Relaxed structures from a DFT study of these cases:
- solid Zr(C5H5)2Cl2; molecular crystal, 4 formula units per primitive cell
- gaseous Zr(C5H5)2Cl2; 4 formula units per primitive cell

They can include metastable forms, forms that only their symmetry keeps from distorting, and reference structures, such as a clean host or a free molecule. Many lattices were held, and may come from another functional.

The crystal (Zr(C5H5)2Cl2), relaxed in rev-vdW-DF2 with the lattice free:
{"group": "P-1", "cell": {"a": 7.991, "b": 11.724, "c": 12.161, "alpha": 70.12, "beta": 76.65, "gamma": 86.65}, "sites": [["C", "2i", 0.1218, 0.9291, 0.7853], ["C", "2i", 0.1251, 0.623, 0.3221], ["C", "2i", 0.1298, 0.3308, 0.2618], ["C", "2i", 0.148, 0.8742, 0.9039], ["C", "2i", 0.1579, 0.8425, 0.7259], ["C", "2i", 0.167, 0.7357, 0.2274], ["C", "2i", 0.2008, 0.7538, 0.9171], ["C", "2i", 0.2042, 0.7325, 0.8083], ["C", "2i", 0.22, 0.4101, 0.1496], ["C", "2i", 0.2203, 0.2197, 0.289], ["C", "2i", 0.2769, 0.5541, 0.3256], ["C", "2i", 0.3449, 0.7374, 0.174], ["C", "2i", 0.3613, 0.2528, 0.5979], ["C", "2i", 0.3621, 0.195, 0.7207], ["C", "2i", 0.3678, 0.3495, 0.1079], ["C", "2i", 0.3689, 0.2328, 0.1947], ["C", "2i", 0.4135, 0.6243, 0.2355], ["C", "2i", 0.4584, 0.1817, 0.5319], ["C", "2i", 0.4634, 0.0893, 0.731], ["C", "2i", 0.4807, 0.9197, 0.3856], ["Cl", "2i", 0.0857, 0.8579, 0.4306], ["Cl", "2i", 0.1346, 0.3865, 0.9081], ["Cl", "2i", 0.2691, 0.074, 0.0521], ["Cl", "2i", 0.2952, 0.5751, 0.5783], ["H", "2i", 0.0012, 0.4057, 0.6192], ["H", "2i", 0.0119, 0.3511, 0.3171], ["H", "2i", 0.0788, 0.8094, 0.2023], ["H", "2i", 0.0794, 0.021, 0.7464], ["H", "2i", 0.1304, 0.9176, 0.9718], ["H", "2i", 0.1487, 0.8568, 0.6342], ["H", "2i", 0.1785, 0.5001, 0.1031], ["H", "2i", 0.1816, 0.14, 0.3687], ["H", "2i", 0.229, 0.6884, 0.9983], ["H", "2i", 0.2384, 0.6481, 0.7903], ["H", "2i", 0.2887, 0.4635, 0.3875], ["H", "2i", 0.2977, 0.2261, 0.7943], ["H", "2i", 0.3005, 0.3385, 0.5611], ["H", "2i", 0.3997, 0.9898, 0.4086], ["H", "2i", 0.4172, 0.8116, 0.0998], ["H", "2i", 0.4537, 0.4036, 0.7841], ["H", "2i", 0.4607, 0.3852, 0.0226], ["H", "2i", 0.4646, 0.1642, 0.1882], ["H", "2i", 0.4849, 0.2038, 0.4349], ["H", "2i", 0.4911, 0.0268, 0.814], ["Zr", "2i", 0.1045, 0.2368, 0.1102], ["Zr", "2i", 0.3332, 0.7355, 0.3814]]}

A free molecule (10 C, 2 Cl, 10 H and 1 Zr atoms), relaxed in rev-vdW-DF2:
23
pbc="F F F"
H -0.292 -1.376 2.735
H -2.019 0.33 1.562
H 0.278 -3.332 0.972
H -2.487 -0.562 -0.954
H -1.086 -2.836 -1.296
H -1.592 1.921 -0.631
H 0.101 1.496 -2.686
H -0.112 2.182 1.624
H 2.615 1.527 -1.718
H 2.483 1.965 0.936
Cl 1.273 -1.379 -2.233
Cl 2.45 -0.942 1.273
C -0.707 -1.47 1.735
C -1.596 -0.564 1.111
C -0.409 -2.506 0.805
C -1.843 -1.032 -0.214
C -1.126 -2.245 -0.386
C -0.508 1.876 -0.568
C 0.381 1.673 -1.651
C 0.271 2.012 0.62
C 1.71 1.696 -1.14
C 1.64 1.925 0.253
Zr 0.575 -0.359 -0.148
